Relaxed crystal structures

Sr3Mg9As8 (P-3m1), relaxed in r2SCAN:
{"group": "P-3m1", "cell": {"a": 8.76, "c": 7.278}, "sites": [["Mg", "1a", 0, 0, 0], ["Sr", "3e", 0.5, 0, 0], ["As", "6i", 0.1626, 0.8374, 0.2529], ["As", "2d", "1/3", "2/3", 0.7307], ["Mg", "6i", 0.1651, 0.8349, 0.6288], ["Mg", "2d", "1/3", "2/3", 0.3628]]}

MgAl2SiAs4 (Cmc21), relaxed in r2SCAN:
{"group": "Cmc2_1", "cell": {"a": 8.128, "b": 13.788, "c": 6.619}, "sites": [["Al", "8b", 0.2403, 0.4167, 0], ["Mg", "4a", 0, 0.1676, 0.0046], ["Si", "4a", 0, 0.6637, 0.0008], ["As", "8b", 0.2372, 0.4149, 0.3737], ["As", "4a", 0, 0.169, 0.3965], ["As", "4a", 0, 0.6627, 0.3573]]}
